Relaxed point defects in NaBC (P63/mmc)

Each is one defect in a periodic cell, named by the atoms that it adds and removes. Nearby atoms may have rearranged, and its site needn't be the most stable one. Unless it was free, the lattice is the bulk crystal's, which may come from another functional.

One C vacancy (B24C23Na24, charge +4), loosely relaxed in r2SCAN:
71
Lattice="-8.4212 -4.862 0 0 -9.724 0 -5.6141 0 8.312" pbc="T T T"
Na -7.03 -12.159 0.045
Na -5.623 -9.721 0.007
Na -7.01 -7.284 0.003
Na -4.208 -7.3 0.004
Na -2.799 -4.857 -0.001
Na -8.428 -4.848 0.046
Na -4.214 -2.441 0.001
Na -1.412 -2.422 -0.001
Na -1.395 -7.299 0.05
B -5.612 -11.338 2.081
B -8.431 -11.081 2.075
C -4.234 -10.554 2.076
C -7.018 -10.527 2.075
B -1.642 -9.049 2.076
B -7.022 -8.885 2.078
B -4.247 -8.937 2.078
C -8.417 -8.087 2.075
C -5.608 -8.108 2.078
C -2.832 -8.107 2.08
B -8.422 -6.504 2.076
B -5.596 -6.501 2.078
B -2.827 -6.472 2.076
C -7.007 -5.69 2.077
C -4.198 -5.68 2.078
C -1.416 -5.647 2.076
B -6.793 -4.185 2.076
B -4.194 -4.068 2.08
B -1.415 -4.016 2.075
C -5.604 -3.24 2.074
C -2.808 -3.238 2.074
B -2.841 -1.637 2.074
C -1.411 -0.826 2.074
Na -9.816 -12.163 4.102
Na -7.028 -12.159 4.105
Na -5.629 -9.722 4.149
Na -9.832 -7.285 4.147
Na -8.424 -4.851 4.104
Na -4.213 -2.438 4.148
Na -11.22 -9.72 4.151
Na -8.43 -9.687 4.181
Na -7.011 -7.286 4.154
Na -4.211 -7.303 4.154
Na -5.583 -4.879 4.183
Na -2.839 -0.02 4.18
B -11.187 -12.948 6.232
C -11.256 -11.35 6.234
C -8.45 -11.351 6.22
B -12.59 -10.521 6.24
B -9.785 -10.522 6.226
B -6.974 -10.52 6.231
C -9.853 -8.919 6.233
C -7.045 -8.919 6.239
C -4.24 -8.92 6.245
B -11.185 -8.087 6.233
B -8.377 -8.085 6.24
B -5.575 -8.088 6.246
C -11.257 -6.488 6.233
C -8.449 -6.488 6.233
C -5.644 -6.489 6.245
B -12.594 -5.657 6.24
B -9.78 -5.655 6.225
B -6.978 -5.658 6.233
C -9.853 -4.056 6.225
C -7.046 -4.058 6.22
C -4.237 -4.057 6.233
B -8.38 -3.228 6.217
B -5.573 -3.224 6.226
C -5.643 -1.627 6.232
Na -8.454 -9.736 8.287
Na -11.2 -4.883 8.283
Na -5.618 -4.823 8.284

One B vacancy (B23C24Na24, charge -1, atomic moments summing to 1.3 μB), loosely relaxed in r2SCAN:
71
Lattice="-8.4212 -4.862 0 0 -9.724 0 -5.6141 0 8.312" pbc="T T T"
Na -7.006 -12.164 0.006
Na -8.403 -9.734 0.006
Na -2.812 -9.691 0.01
Na -1.41 -7.269 0.006
Na -5.64 -4.876 0.012
Na -0.019 -0.012 0.008
B -9.832 -13.775 2.095
C -8.429 -12.966 2.1
B -5.624 -11.357 2.078
B -8.431 -11.348 2.097
C -7.021 -10.541 2.086
C -4.217 -10.541 2.069
B -7.029 -8.918 2.078
B -4.22 -8.917 2.078
C -8.426 -8.101 2.068
C -5.62 -8.106 2.077
C -2.812 -8.104 2.086
B -8.437 -6.479 2.076
B -5.622 -6.485 2.078
B -2.811 -6.482 2.079
C -7.024 -5.674 2.086
C -4.213 -5.673 2.071
C -1.409 -5.673 2.079
B -7.033 -4.054 2.097
B -4.215 -4.052 2.062
B -1.412 -4.051 2.059
C -5.621 -3.249 2.079
C -2.81 -3.246 2.056
B -2.818 -1.627 2.057
C -1.412 -0.811 2.075
Na -8.422 -9.696 4.148
Na -2.835 -9.736 4.144
Na -9.827 -7.27 4.148
Na -5.591 -4.876 4.147
Na -4.231 -2.437 4.147
Na -11.213 -9.735 4.152
Na -5.638 -9.729 4.155
Na -7.019 -7.27 4.158
Na -4.19 -7.297 4.162
Na -9.758 -12.193 4.317
Na -8.421 -4.79 4.301
Na -7.081 -2.465 4.299
B -11.26 -12.987 6.238
C -11.219 -11.34 6.233
C -8.418 -11.133 6.249
B -12.598 -10.543 6.237
B -9.815 -10.478 6.237
B -7.016 -10.484 6.233
C -12.598 -8.924 6.238
C -9.831 -8.864 6.235
C -7.014 -8.866 6.224
C -4.244 -8.925 6.244
B -11.226 -8.093 6.232
B -8.415 -8.067 6.229
B -5.605 -8.1 6.238
C -11.262 -6.495 6.221
C -8.42 -6.471 6.232
C -5.58 -6.498 6.243
B -9.861 -5.686 6.23
B -6.971 -5.688 6.233
C -10.003 -4.15 6.238
C -6.836 -4.149 6.215
B -5.575 -3.259 6.228
C -5.621 -1.617 6.233
B -4.239 -0.822 6.233
Na -8.423 -4.782 8.154
Na -9.771 -2.462 8.172
Na -7.089 -2.468 8.155
Na -11.215 -9.73 8.31
Na -12.654 -7.301 8.309
Na -9.823 -7.268 8.306

One interstitial C atom (B24C25Na24, charge +2), loosely relaxed in r2SCAN:
73
Lattice="-8.4212 -4.862 0 0 -9.724 0 -5.6141 0 8.312" pbc="T T T"
Na -4.193 -2.439 0.002
C -8.445 -12.997 1.441
B -5.625 -11.365 2.088
B -8.431 -11.228 2.086
C -7.025 -10.556 2.084
C -4.225 -10.567 2.089
B -1.522 -9 2.091
B -7.021 -8.919 2.083
B -4.238 -8.947 2.086
C -8.421 -8.119 2.085
C -5.617 -8.127 2.081
C -2.826 -8.13 2.087
B -8.433 -6.507 2.088
B -5.608 -6.516 2.083
B -2.815 -6.508 2.088
C -7.013 -5.709 2.087
C -4.205 -5.701 2.087
C -1.415 -5.679 2.085
B -6.888 -4.155 2.083
B -4.202 -4.084 2.09
B -1.415 -4.055 2.089
C -5.613 -3.268 2.087
C -2.813 -3.266 2.092
B -2.83 -1.656 2.09
C -1.413 -0.84 2.091
C -8.455 -12.986 2.737
Na -11.236 -9.727 4.19
Na -8.423 -9.744 4.2
Na -5.604 -9.731 4.178
Na -9.832 -7.317 4.188
Na -7.019 -7.319 4.186
Na -4.223 -7.317 4.184
Na -11.212 -4.871 4.199
Na -5.614 -4.88 4.206
Na -4.19 -2.44 4.185
Na -9.878 -12.128 4.317
Na -8.421 -4.938 4.314
Na -6.959 -2.422 4.301
B -12.613 -10.538 6.231
B -7.004 -10.538 6.24
C -12.619 -8.92 6.236
C -9.816 -8.92 6.236
C -7.009 -8.92 6.222
C -4.195 -8.922 6.208
B -11.209 -8.111 6.244
B -8.409 -8.116 6.229
B -5.595 -8.113 6.208
C -11.217 -6.491 6.248
C -8.414 -6.493 6.244
C -5.604 -6.489 6.214
B -12.61 -5.683 6.228
B -6.993 -5.677 6.246
B -5.59 -3.253 6.25
C -5.599 -1.631 6.24
B -11.208 -12.979 6.253
C -11.217 -11.345 6.259
C -8.407 -11.348 6.263
B -9.804 -10.538 6.257
B -9.81 -5.686 6.255
C -9.815 -4.061 6.279
C -7.006 -4.058 6.272
B -8.403 -3.25 6.28
Na -12.574 -12.135 8.19
Na -7.071 -7.282 8.177
Na -5.609 -0.088 8.179
Na -11.216 -9.73 8.3
Na -8.407 -9.733 8.297
Na -12.617 -7.318 8.289
Na -9.834 -7.314 8.299
Na -11.224 -4.88 8.274
Na -8.419 -4.866 8.304
Na -5.602 -4.881 8.275
Na -7.019 -2.456 8.309

One interstitial C atom (B24C25Na24, charge -2), loosely relaxed in r2SCAN:
73
Lattice="-8.4212 -4.862 0 0 -9.724 0 -5.6141 0 8.312" pbc="T T T"
Na -8.401 -9.826 0.044
Na -2.713 -9.691 0.033
Na -7.006 -7.343 0.001
Na -2.817 -4.863 0.017
Na -5.669 -4.823 0.043
Na -1.374 -2.479 0.019
Na -4.162 -2.414 0.014
C -8.393 -12.976 1.317
B -6.989 -8.962 2.048
C -5.592 -8.112 2.042
B -5.624 -6.489 2.048
B -9.733 -13.749 2.052
B -8.4 -11.438 2.053
B -5.568 -11.34 2.053
C -6.973 -10.554 2.053
C -4.174 -10.538 2.055
B -4.165 -8.903 2.052
C -8.399 -8.132 2.056
C -2.792 -8.097 2.053
B -8.4 -6.523 2.056
B -2.81 -6.483 2.053
C -9.787 -5.699 2.059
C -7.018 -5.704 2.05
C -4.202 -5.674 2.051
C -1.409 -5.693 2.064
B -1.394 -4.094 2.063
B -7.065 -4.025 2.054
B -4.215 -4.034 2.058
C -2.783 -3.254 2.066
C -5.587 -3.223 2.057
B -2.754 -1.617 2.063
C -8.391 -12.976 2.784
Na -11.133 -14.549 4.079
Na -8.402 -9.821 4.069
Na -5.563 -9.729 4.093
Na -9.797 -7.336 4.113
Na -7.009 -7.342 4.091
Na -4.214 -7.285 4.093
Na -2.819 -4.862 4.104
Na -5.669 -4.831 4.065
Na -4.16 -2.42 4.112
Na -9.885 -12.117 4.22
Na -8.403 -4.97 4.22
Na -6.903 -2.396 4.22
B -11.204 -12.977 6.205
C -11.213 -11.348 6.206
B -9.8 -10.541 6.228
B -6.996 -10.545 6.212
C -12.611 -8.921 6.209
C -9.806 -8.927 6.209
C -7.004 -8.926 6.162
C -4.189 -8.92 6.165
B -11.202 -8.11 6.209
B -8.402 -8.116 6.19
B -5.594 -8.118 6.162
C -11.213 -6.491 6.212
C -8.405 -6.493 6.212
C -5.596 -6.493 6.163
B -9.808 -5.682 6.233
B -6.988 -5.68 6.209
B -4.193 -5.674 6.184
B -5.59 -3.26 6.235
C -5.59 -1.637 6.214
B -4.184 -0.818 6.189
C -8.4 -11.351 6.256
C -9.807 -4.063 6.261
C -6.999 -4.064 6.257
B -8.401 -3.249 6.253
Na -12.526 -12.11 8.198
Na -7.081 -7.259 8.202
Na -5.586 -0.11 8.2
Na -11.172 -9.721 8.308
Na -9.828 -7.284 8.309

One interstitial C atom (B24C25Na24, charge +1, atomic moments summing to 0.5 μB), loosely relaxed in r2SCAN:
73
Lattice="-8.4212 -4.862 0 0 -9.724 0 -5.6141 0 8.312" pbc="T T T"
Na -2.777 -9.723 0.011
Na -2.812 -4.872 0.005
Na -1.407 -2.462 0.011
Na -4.193 -2.433 0.013
C -8.445 -12.991 1.413
B -8.411 -11.307 2.088
B -5.605 -11.349 2.088
C -7.007 -10.563 2.084
C -4.208 -10.558 2.089
B -1.441 -8.957 2.091
B -9.831 -8.931 2.091
B -7.008 -8.932 2.083
B -4.213 -8.934 2.086
C -8.413 -8.128 2.085
C -5.61 -8.12 2.079
C -2.815 -8.12 2.085
B -8.432 -6.515 2.086
B -5.616 -6.502 2.081
B -2.81 -6.503 2.09
C -9.819 -5.703 2.092
C -7.02 -5.697 2.084
C -4.209 -5.69 2.087
C -1.409 -5.688 2.088
B -6.941 -4.107 2.083
B -4.207 -4.072 2.092
C -5.619 -3.253 2.091
C -2.809 -3.266 2.095
B -2.803 -1.642 2.092
C -8.454 -12.983 2.762
Na -8.422 -9.762 4.18
Na -11.233 -9.728 4.183
Na -5.591 -9.731 4.169
Na -9.832 -7.323 4.179
Na -7.021 -7.321 4.168
Na -4.22 -7.31 4.17
Na -11.195 -4.862 4.173
Na -5.629 -4.872 4.19
Na -4.187 -2.435 4.178
Na -9.883 -12.135 4.314
Na -8.433 -4.948 4.309
Na -6.952 -2.411 4.305
C -11.225 -11.349 6.244
B -7.01 -10.541 6.242
C -12.622 -8.924 6.241
C -9.821 -8.928 6.242
C -7.017 -8.923 6.2
C -4.199 -8.925 6.21
B -11.216 -8.113 6.248
B -8.421 -8.119 6.222
B -5.605 -8.12 6.198
C -11.225 -6.494 6.245
C -8.417 -6.496 6.245
C -5.61 -6.496 6.206
B -12.621 -5.684 6.226
B -7.002 -5.68 6.246
B -4.204 -5.679 6.224
C -5.605 -1.638 6.242
B -11.216 -12.98 6.252
C -8.412 -11.351 6.281
B -9.812 -10.544 6.258
B -9.82 -5.691 6.258
C -9.82 -4.068 6.29
C -7.013 -4.062 6.278
B -8.415 -3.253 6.289
B -5.6 -3.259 6.255
Na -12.575 -12.129 8.181
Na -7.083 -7.282 8.176
Na -5.618 -0.089 8.179
Na -11.206 -9.728 8.308
Na -12.62 -7.321 8.3
Na -9.834 -7.31 8.305
Na -11.245 -4.869 8.291
Na -5.608 -4.902 8.301

One interstitial Na atom (B24C24Na25, charge +1), loosely relaxed in r2SCAN:
73
Lattice="-8.4212 -4.862 0 0 -9.724 0 -5.6141 0 8.312" pbc="T T T"
Na -6.938 -11.887 0.013
Na -8.422 -9.725 0.022
Na -5.638 -9.658 0.021
Na -3.037 -9.661 0.025
Na -7.023 -7.284 0.023
Na -4.212 -7.292 0.022
Na -1.406 -7.302 0.021
Na -5.389 -4.929 0.019
Na -2.783 -4.918 0.023
Na -1.473 -2.691 0.031
Na -4.212 -2.431 0.021
Na -0.841 -0.546 0.058
B -9.842 -13.783 2.132
C -8.426 -12.974 2.103
B -8.434 -11.35 2.103
B -5.623 -11.344 2.107
C -9.831 -10.545 2.109
C -7.026 -10.535 2.109
C -4.224 -10.54 2.099
B -9.839 -8.929 2.12
B -7.031 -8.916 2.103
B -4.229 -8.917 2.112
C -8.433 -8.11 2.106
C -5.624 -8.106 2.102
C -2.816 -8.113 2.099
B -8.438 -6.496 2.138
B -5.626 -6.49 2.099
B -2.817 -6.494 2.103
C -7.028 -5.675 2.097
C -4.214 -5.683 2.108
B -4.216 -4.062 2.108
C -2.818 -3.257 2.104
C -5.622 -3.248 2.108
B -2.824 -1.632 2.124
C -9.848 -5.689 2.216
B -7.016 -4.051 2.162
Na -9.821 -12.154 4.177
Na -11.23 -9.725 4.178
Na -8.431 -9.715 4.172
Na -5.614 -9.722 4.163
Na -9.837 -7.303 4.194
Na -7.02 -7.295 4.178
Na -4.205 -7.287 4.16
Na -11.229 -4.863 4.177
Na -8.425 -4.868 4.203
Na -5.611 -4.871 4.182
Na -7.021 -2.431 4.178
Na -4.218 -2.436 4.177
C -4.191 -8.899 6.141
B -11.215 -12.956 6.231
B -12.621 -10.521 6.235
B -9.823 -10.526 6.248
B -7.023 -10.534 6.198
C -12.628 -8.905 6.248
C -9.826 -8.905 6.247
B -5.601 -8.091 6.22
B -12.618 -5.666 6.227
B -9.809 -5.67 6.246
C -7.012 -4.051 6.247
C -11.221 -11.33 6.25
C -8.416 -11.339 6.25
C -7.011 -8.911 6.261
B -11.222 -8.093 6.254
B -8.414 -8.097 6.257
C -11.223 -6.474 6.258
C -8.414 -6.481 6.256
C -5.607 -6.477 6.251
B -7.007 -5.67 6.255
C -9.815 -4.047 6.258
B -8.415 -3.242 6.251
B -5.604 -3.238 6.254
C -5.613 -1.613 6.258
Na -13.188 -14.031 8.304

One interstitial B atom (B25C24Na24, charge +3), loosely relaxed in r2SCAN:
73
Lattice="-8.4212 -4.862 0 0 -9.724 0 -5.6141 0 8.312" pbc="T T T"
C -8.432 -13.001 2.07
B -8.433 -11.302 2.069
B -5.618 -11.341 2.068
C -7.022 -10.55 2.067
C -4.214 -10.538 2.068
B -7.022 -8.934 2.067
B -4.232 -8.922 2.069
B -1.516 -8.857 2.071
C -8.427 -8.143 2.068
C -5.624 -8.113 2.069
C -2.844 -8.093 2.069
B -8.426 -6.61 2.074
B -5.585 -6.516 2.07
B -2.827 -6.478 2.07
C -9.804 -5.663 2.071
C -7.047 -5.67 2.072
C -4.224 -5.676 2.07
C -1.414 -5.683 2.068
B -8.427 -4.87 2.071
B -4.207 -4.06 2.069
B -1.419 -4.068 2.067
B -6.923 -3.998 2.069
C -5.594 -3.234 2.07
C -2.807 -3.25 2.067
B -2.859 -1.653 2.068
Na -9.832 -12.125 4.218
Na -11.225 -9.721 4.183
Na -8.427 -9.709 4.188
Na -5.61 -9.725 4.178
Na -9.841 -7.312 4.212
Na -7.002 -7.315 4.213
Na -4.193 -7.293 4.192
Na -11.253 -4.863 4.211
Na -5.581 -4.868 4.215
Na -7.007 -2.407 4.209
Na -4.217 -2.443 4.185
Na -8.418 -4.86 4.432
B -11.222 -12.958 6.228
C -11.22 -11.338 6.225
C -8.422 -11.337 6.225
B -12.615 -10.528 6.225
B -9.821 -10.522 6.225
B -7.021 -10.534 6.204
C -9.822 -8.905 6.224
C -7.013 -8.908 6.209
C -4.202 -8.908 6.213
B -11.223 -8.106 6.223
B -8.413 -8.102 6.226
B -5.603 -8.087 6.205
C -11.219 -6.483 6.224
C -8.418 -6.484 6.242
C -5.605 -6.474 6.225
B -9.822 -5.671 6.245
B -7.001 -5.674 6.244
C -9.822 -4.04 6.244
C -7.006 -4.046 6.239
C -4.206 -4.05 6.224
B -8.411 -3.227 6.245
B -5.603 -3.236 6.223
C -5.608 -1.617 6.208
B -4.192 -0.815 6.205
Na -5.613 -9.724 8.02
Na -12.62 -12.126 8.238
Na -8.448 -9.728 8.237
Na -12.61 -7.317 8.233
Na -7.027 -7.275 8.242
Na -11.202 -4.863 8.243
Na -7.027 -2.448 8.242
Na -9.833 -12.156 8.258
Na -11.225 -9.725 8.259
Na -9.82 -7.299 8.254
Na -8.417 -4.859 8.269
Na -5.61 -4.856 8.254

One interstitial B atom (B25C24Na24, charge +1), loosely relaxed in r2SCAN:
73
Lattice="-8.4212 -4.862 0 0 -9.724 0 -5.6141 0 8.312" pbc="T T T"
Na -2.806 -4.862 0.005
Na -5.685 -4.849 0
Na -1.366 -2.362 0.012
B -8.446 -4.873 1.486
B -8.428 -11.344 2.082
B -5.616 -11.343 2.07
C -7.027 -10.552 2.057
C -4.209 -10.54 2.06
B -7.028 -8.925 2.067
B -4.224 -8.92 2.065
C -8.429 -8.121 2.11
C -5.628 -8.099 2.056
C -2.82 -8.109 2.087
B -5.615 -6.49 2.068
B -2.818 -6.49 2.079
C -4.227 -5.676 2.079
C -1.412 -5.687 2.079
B -4.216 -4.056 2.086
B -1.418 -4.066 2.089
C -2.809 -3.251 2.086
C -5.613 -3.242 2.115
B -2.82 -1.635 2.099
B -9.876 -13.761 2.179
C -8.414 -13.004 2.234
B -8.449 -6.55 2.225
C -7.068 -5.649 2.191
C -9.814 -5.68 2.273
B -6.972 -4.019 2.251
Na -8.45 -9.72 4.138
Na -5.614 -9.725 4.099
Na -4.19 -7.272 4.136
Na -4.202 -2.454 4.138
Na -9.821 -12.136 4.223
Na -11.228 -9.724 4.182
Na -9.849 -7.32 4.243
Na -7.018 -7.283 4.181
Na -11.223 -4.864 4.185
Na -5.582 -4.867 4.234
Na -7.009 -2.421 4.197
Na -8.424 -4.857 4.313
B -7.035 -10.541 6.104
C -7.028 -8.899 6.071
C -4.186 -8.898 6.076
B -5.6 -8.068 6.097
C -5.61 -1.636 6.081
B -4.175 -0.824 6.107
B -11.218 -12.957 6.209
C -11.223 -11.335 6.245
C -8.417 -11.342 6.219
B -12.617 -10.531 6.246
B -9.815 -10.526 6.245
B -8.415 -8.101 6.211
C -11.219 -6.479 6.231
C -5.609 -6.473 6.216
B -5.602 -3.238 6.217
C -12.62 -8.91 6.252
C -9.822 -8.914 6.251
B -11.222 -8.102 6.252
C -8.412 -6.48 6.277
B -9.813 -5.666 6.274
B -7.011 -5.666 6.271
C -9.822 -4.047 6.278
C -7.012 -4.042 6.286
B -8.411 -3.239 6.274
Na -5.604 -9.714 7.649
Na -12.662 -12.217 8.301
Na -9.824 -12.153 8.303
Na -11.225 -9.727 8.296
Na -8.344 -9.733 8.299
Na -6.977 -7.364 8.3
Na -9.819 -7.302 8.29
Na -12.67 -7.232 8.296
Na -5.614 -4.859 8.297

One interstitial B atom (B25C24Na24, charge +2, atomic moments summing to 0.4 μB), loosely relaxed in r2SCAN:
73
Lattice="-8.4212 -4.862 0 0 -9.724 0 -5.6141 0 8.312" pbc="T T T"
C -8.416 -12.995 2.067
B -8.431 -11.326 2.068
B -5.607 -11.325 2.066
C -7.02 -10.554 2.067
C -4.22 -10.528 2.068
B -7.019 -8.941 2.073
B -4.239 -8.919 2.068
B -1.504 -8.868 2.069
C -8.429 -8.142 2.071
C -5.633 -8.111 2.069
C -2.838 -8.097 2.068
B -8.437 -6.607 2.07
B -5.598 -6.501 2.069
B -2.828 -6.476 2.067
C -7.049 -5.662 2.072
C -4.226 -5.668 2.072
C -1.42 -5.684 2.07
B -8.444 -4.876 2.066
B -4.192 -4.053 2.073
B -1.429 -4.077 2.07
B -6.916 -3.988 2.07
C -2.805 -3.253 2.07
C -5.593 -3.23 2.069
B -2.832 -1.634 2.069
C -1.406 -0.824 2.07
Na -9.831 -12.131 4.193
Na -11.23 -9.721 4.176
Na -8.43 -9.721 4.169
Na -5.614 -9.726 4.169
Na -9.846 -7.318 4.195
Na -7.005 -7.312 4.196
Na -4.201 -7.293 4.173
Na -11.248 -4.874 4.188
Na -5.583 -4.859 4.194
Na -6.995 -2.406 4.192
Na -4.209 -2.431 4.158
Na -8.41 -4.854 4.415
B -11.22 -12.959 6.218
C -11.224 -11.339 6.222
C -8.421 -11.34 6.221
B -12.619 -10.528 6.223
B -9.821 -10.53 6.221
B -7.02 -10.535 6.205
C -9.823 -8.912 6.226
C -7.016 -8.909 6.207
C -4.204 -8.907 6.201
B -11.222 -8.105 6.228
B -8.417 -8.104 6.226
B -5.605 -8.088 6.206
C -11.222 -6.484 6.228
C -8.418 -6.485 6.244
C -5.608 -6.474 6.224
B -12.614 -5.674 6.21
B -9.823 -5.673 6.247
B -7.004 -5.67 6.247
C -9.824 -4.043 6.242
C -7.007 -4.044 6.248
C -4.205 -4.049 6.226
B -8.413 -3.23 6.242
B -5.602 -3.235 6.228
C -5.608 -1.618 6.208
Na -5.601 -9.717 8.033
Na -12.603 -12.122 8.249
Na -9.822 -12.148 8.292
Na -11.225 -9.726 8.27
Na -8.445 -9.739 8.253
Na -12.616 -7.308 8.25
Na -9.822 -7.305 8.277
Na -7.022 -7.279 8.256
Na -11.198 -4.856 8.259
Na -8.423 -4.862 8.285
Na -5.609 -4.855 8.284
Na -7.034 -2.453 8.259

C in place of one Na atom (B24C25Na23, charge +1), loosely relaxed in r2SCAN:
72
Lattice="-8.4212 -4.862 0 0 -9.724 0 -5.6141 0 8.312" pbc="T T T"
C -8.456 -13.688 1.092
B -5.629 -11.389 2.037
C -4.228 -10.592 2.022
B -1.529 -9.078 2.034
B -4.225 -8.972 2.043
C -2.808 -8.156 2.028
B -2.811 -6.522 2.046
C -4.21 -5.726 2.042
C -5.624 -3.292 2.047
C -8.409 -12.871 2.143
B -8.428 -11.223 2.112
C -7.019 -10.551 2.076
C -9.837 -10.546 2.099
B -7.024 -8.926 2.058
C -8.429 -8.127 2.064
C -5.606 -8.15 2.059
B -8.432 -6.546 2.14
B -5.605 -6.55 2.089
B -6.916 -4.2 2.056
B -4.214 -4.112 2.051
B -1.426 -4.068 2.069
C -2.825 -3.287 2.056
B -2.843 -1.686 2.092
C -9.852 -5.755 2.216
C -7.006 -5.751 2.187
Na -5.609 -9.743 4.132
Na -4.209 -7.312 4.149
Na -9.844 -12.163 4.196
Na -11.23 -9.736 4.175
Na -8.436 -9.696 4.187
Na -9.843 -7.322 4.205
Na -7.001 -7.313 4.188
Na -11.241 -4.89 4.18
Na -8.426 -4.882 4.228
Na -5.596 -4.884 4.2
Na -4.208 -2.459 4.161
Na -6.991 -2.433 4.186
C -7.013 -8.911 6.134
C -4.205 -8.91 6.123
C -5.607 -1.613 6.15
B -11.225 -12.974 6.184
C -11.223 -11.345 6.214
C -8.41 -11.338 6.203
B -9.815 -10.531 6.224
B -6.993 -10.522 6.171
C -9.823 -8.913 6.23
B -11.229 -8.1 6.235
B -8.413 -8.106 6.2
B -5.607 -8.121 6.176
C -11.232 -6.481 6.227
C -8.418 -6.482 6.227
C -5.607 -6.484 6.218
B -9.823 -5.672 6.238
B -7.008 -5.672 6.227
B -4.202 -5.671 6.222
C -9.819 -4.053 6.225
C -7.011 -4.048 6.227
C -4.21 -4.047 6.224
B -8.408 -3.237 6.228
B -5.607 -3.227 6.206
B -4.22 -0.799 6.176
Na -12.644 -12.224 8.183
Na -8.25 -9.735 8.215
Na -7.008 -7.339 8.183
Na -11.404 -4.868 8.225
Na -11.219 -9.725 8.263
Na -9.842 -7.314 8.263
Na -12.711 -7.156 8.272
Na -8.435 -4.855 8.268
Na -5.615 -4.835 8.257
Na -9.811 -2.45 8.261
Na -6.942 -2.295 8.268

C in place of one Na atom (B24C25Na23, charge -1, atomic moments summing to 1 μB), loosely relaxed in r2SCAN:
72
Lattice="-8.4212 -4.862 0 0 -9.724 0 -5.6141 0 8.312" pbc="T T T"
Na -5.635 -9.703 0.014
Na -2.686 -9.75 0.016
Na -1.285 -7.494 0.022
Na -4.216 -7.318 0.019
Na -7.128 -7.092 0.02
Na -2.8 -4.888 0.035
Na -0.022 -4.847 0.028
Na -4.26 -2.461 0.019
Na -1.365 -2.323 0.025
Na -7.089 -12.17 0.177
Na -5.653 -4.907 0.181
B -4.224 -8.925 2.048
B -9.818 -13.793 2.123
B -8.447 -11.36 2.138
B -5.627 -11.358 2.092
C -9.84 -10.546 2.104
C -7.035 -10.547 2.088
C -4.218 -10.546 2.055
B -7.04 -8.919 2.068
C -8.434 -8.106 2.093
C -5.633 -8.111 2.056
C -2.81 -8.123 2.057
B -8.439 -6.477 2.141
B -5.639 -6.493 2.121
B -2.814 -6.5 2.076
C -9.835 -5.685 2.144
C -4.217 -5.682 2.101
B -4.228 -4.06 2.121
B -1.418 -4.057 2.094
C -5.631 -3.252 2.146
C -2.818 -3.255 2.103
B -2.818 -1.636 2.093
C -8.432 -12.976 2.208
C -7.03 -5.688 2.209
B -7.048 -4.075 2.175
Na -5.695 -9.766 4.045
Na -4.227 -7.235 4.057
Na -2.774 -0.048 4.066
Na -9.883 -12.188 4.204
Na -8.466 -9.748 4.165
Na -9.834 -7.317 4.183
Na -7.005 -7.327 4.189
Na -8.431 -4.885 4.223
Na -5.63 -4.859 4.208
Na -2.827 -4.86 4.182
Na -7.055 -2.45 4.193
Na -4.227 -2.403 4.182
C -4.23 -8.927 5.592
B -7.05 -10.553 6.218
C -7.057 -8.944 6.18
B -8.441 -8.13 6.24
B -5.661 -8.131 6.246
B -5.645 -3.245 6.25
C -5.66 -1.637 6.186
B -4.259 -0.837 6.242
B -11.266 -12.985 6.255
C -11.267 -11.361 6.273
C -8.454 -11.361 6.259
B -9.86 -10.551 6.267
C -9.857 -8.927 6.254
B -11.258 -8.107 6.263
C -11.251 -6.494 6.265
C -8.451 -6.501 6.273
C -5.636 -6.495 6.275
B -9.849 -5.69 6.278
B -7.035 -5.696 6.284
B -4.239 -5.684 6.272
C -9.86 -4.074 6.286
C -7.048 -4.069 6.286
C -4.242 -4.066 6.261
B -8.453 -3.262 6.282
C -12.761 -13.852 6.984

C in place of one Na atom (B24C25Na23, charge -3), loosely relaxed in r2SCAN:
72
Lattice="-8.4212 -4.862 0 0 -9.724 0 -5.6141 0 8.312" pbc="T T T"
Na -8.429 -9.817 0.028
Na -2.505 -9.698 0.034
Na -2.864 -4.869 0.014
Na -5.912 -4.832 0.036
Na -4.179 -2.43 0.012
Na -1.327 -2.356 0.015
C -8.411 -13.095 1.297
B -8.418 -11.491 2.025
B -5.593 -11.371 2.031
C -6.996 -10.584 2.013
C -4.197 -10.567 2.04
B -7.014 -8.985 2.02
B -4.177 -8.936 2.023
C -8.428 -8.159 2.048
C -5.613 -8.147 2.022
C -2.806 -8.126 2.04
B -2.828 -6.511 2.035
C -4.229 -5.711 2.041
C -1.425 -5.729 2.035
B -4.246 -4.075 2.043
B -1.423 -4.12 2.043
C -5.612 -3.256 2.046
B -9.744 -13.793 2.069
B -8.426 -6.543 2.098
B -5.658 -6.521 2.06
C -9.814 -5.734 2.142
C -7.042 -5.739 2.133
B -7.096 -4.069 2.074
C -2.812 -3.285 2.059
B -2.773 -1.646 2.078
C -8.414 -13 2.774
Na -8.421 -9.847 4.038
Na -11.163 -14.564 4.08
Na -5.588 -9.744 4.061
Na -9.822 -7.364 4.127
Na -7.026 -7.364 4.093
Na -4.239 -7.295 4.075
Na -2.844 -4.882 4.095
Na -5.69 -4.841 4.073
Na -4.182 -2.432 4.099
Na -9.901 -12.128 4.211
Na -8.425 -4.978 4.237
Na -6.931 -2.407 4.202
C -7.026 -8.929 6.097
C -4.215 -8.921 6.099
B -5.616 -8.134 6.141
B -11.232 -12.985 6.188
C -11.233 -11.353 6.198
B -9.817 -10.539 6.226
B -7.002 -10.537 6.189
C -9.828 -8.928 6.202
B -11.231 -8.111 6.214
B -8.42 -8.123 6.168
C -11.243 -6.491 6.214
C -8.43 -6.496 6.222
C -5.617 -6.497 6.16
B -9.838 -5.68 6.246
B -7.012 -5.685 6.218
B -4.213 -5.681 6.184
C -4.214 -4.061 6.203
B -5.612 -3.251 6.22
C -5.612 -1.631 6.17
B -4.222 -0.809 6.167
C -8.416 -11.35 6.252
C -9.83 -4.063 6.261
C -7.018 -4.065 6.265
B -8.417 -3.249 6.261
Na -12.588 -12.185 8.169
Na -7.056 -7.339 8.17
Na -11.176 -9.727 8.294
Na -9.855 -7.294 8.301
Na -12.713 -7.216 8.307
